Relaxed structures: monolayer PtTe2 on Zn(0001)

The learned potential PET-MAD placed the sheet on the contact. DFT then relaxed the sheet and the contact's outer planes.

The sheet on a slab of the contact (Pt3Te6Zn28), relaxed in r2SCAN+rVV10:
37
Lattice="0 6.8565 0 -5.9379 -3.4282 0 0 0 27.4021" pbc="T T F"
Zn -5.655 -1.959 7.102
Zn -1.414 -0.49 7.102
Zn -3.959 0 7.102
Zn -2.262 1.959 7.102
Zn -4.807 2.449 7.102
Zn -0.566 3.918 7.102
Zn -3.11 4.408 7.102
Zn -4.241 -1.469 9.532
Zn 0 0 9.532
Zn -2.545 0.49 9.532
Zn -5.09 0.979 9.532
Zn -0.848 2.449 9.532
Zn -3.393 2.938 9.532
Zn -1.696 4.897 9.532
Zn -5.655 -1.959 11.933
Zn -1.414 -0.49 11.933
Zn -3.959 0 11.933
Zn -2.262 1.959 11.933
Zn -4.807 2.449 11.933
Zn -0.566 3.918 11.933
Zn -3.11 4.408 11.933
Zn -4.228 -1.462 14.3
Zn -5.108 0.988 14.3
Zn -0.852 2.43 14.298
Zn -3.396 2.938 14.309
Zn -5.935 -3.42 14.651
Zn -2.559 0.49 14.656
Zn -1.695 4.886 14.658
Te -5.394 -2.779 17.48
Te -3.383 0.66 17.48
Te -1.43 4.111 17.481
Pt -3.4 -1.621 18.887
Pt -5.382 1.809 18.887
Pt -1.424 1.805 18.886
Te -5.382 -0.479 20.306
Te -1.423 -0.478 20.291
Te -3.402 2.949 20.3

The sheet on a slab of the contact (Pt3Te6Zn35), relaxed in r2SCAN+rVV10:
44
Lattice="0 6.8565 0 -5.9379 -3.4282 0 0 0 29.874" pbc="T T F"
Zn -4.241 -1.469 7.184
Zn 0 0 7.184
Zn -2.545 0.49 7.184
Zn -5.09 0.979 7.184
Zn -0.848 2.449 7.184
Zn -3.393 2.938 7.184
Zn -1.696 4.897 7.184
Zn -5.655 -1.959 9.6
Zn -1.414 -0.49 9.6
Zn -3.959 0 9.6
Zn -2.262 1.959 9.6
Zn -4.807 2.449 9.6
Zn -0.566 3.918 9.6
Zn -3.11 4.408 9.6
Zn -4.241 -1.469 11.968
Zn 0 0 11.968
Zn -2.545 0.49 11.968
Zn -5.09 0.979 11.968
Zn -0.848 2.449 11.968
Zn -3.393 2.938 11.968
Zn -1.696 4.897 11.968
Zn -5.655 -1.959 14.364
Zn -1.414 -0.49 14.364
Zn -3.959 0 14.364
Zn -2.262 1.959 14.364
Zn -4.807 2.449 14.364
Zn -0.566 3.918 14.364
Zn -3.11 4.408 14.364
Zn 0 0 16.733
Zn -0.833 2.457 16.724
Zn -3.394 2.92 16.724
Zn -1.712 4.907 16.724
Zn -4.237 -1.481 17.067
Zn -2.538 0.5 17.066
Zn -5.102 0.98 17.066
Te -3.966 -2.268 19.889
Te -5.923 1.14 19.888
Te -1.994 1.131 19.888
Pt -1.982 -1.139 21.299
Pt -3.963 2.285 21.298
Pt 0 2.286 21.299
Te -3.961 0.001 22.704
Te -0.002 0.001 22.715
Te -1.982 3.429 22.72
